Relaxed structures: R-3m PtCoO2(0001) on I41md NbP(001)

5 cells of PtCoO2(0001) on 3 of NbP(001), with [10-10] along [1-10]; the film is strained by +0.5% and −3.3% in the plane and +0.7% along its normal. The learned potential PET-MAD placed the film on the substrate, for up to three pairs of terminations. DFT then relaxed up to 6 Å on each side of the interface, with the rest of the substrate held and the rest of the film rigid, and the same atoms of each slab alone.

The strained slab of R-3m PtCoO2(0001) alone (10 Co, 20 O and 10 Pt atoms), relaxed in r2SCAN+rVV10:
40
Lattice="3.3343 3.3343 0 -6.6686 3.3343 0 0 0 23.04" pbc="T T F"
Pt 0.028 1.65 6.588
Pt -4.64 2.983 6.588
Pt -1.973 3.65 6.588
Pt 0.695 4.317 6.588
Pt -3.973 5.651 6.588
O 0.006 1.631 8.637
O -4.662 2.964 8.637
O -1.994 3.631 8.637
O 0.673 4.298 8.637
O -3.995 5.632 8.637
Co -1.536 2.089 9.618
Co 1.131 2.756 9.618
Co -6.204 3.423 9.618
Co -3.537 4.09 9.618
Co -0.869 4.756 9.618
O -1.079 0.546 10.609
O -3.079 2.547 10.609
O -0.412 3.214 10.609
O -5.08 4.548 10.609
O -2.412 5.214 10.609
Pt -1.079 0.546 12.616
Pt -3.079 2.546 12.616
Pt -0.412 3.213 12.616
Pt -5.08 4.547 12.616
Pt -2.412 5.214 12.616
O -1.076 0.547 14.585
O -3.076 2.548 14.585
O -0.409 3.215 14.585
O -5.077 4.549 14.585
O -2.41 5.216 14.585
Co 0.049 1.672 15.603
Co -4.619 3.005 15.603
Co -1.952 3.672 15.603
Co 0.716 4.339 15.603
Co -3.953 5.673 15.603
O -1.498 2.125 16.491
O 1.169 2.792 16.491
O -6.166 3.459 16.491
O -3.499 4.126 16.491
O -0.831 4.793 16.491
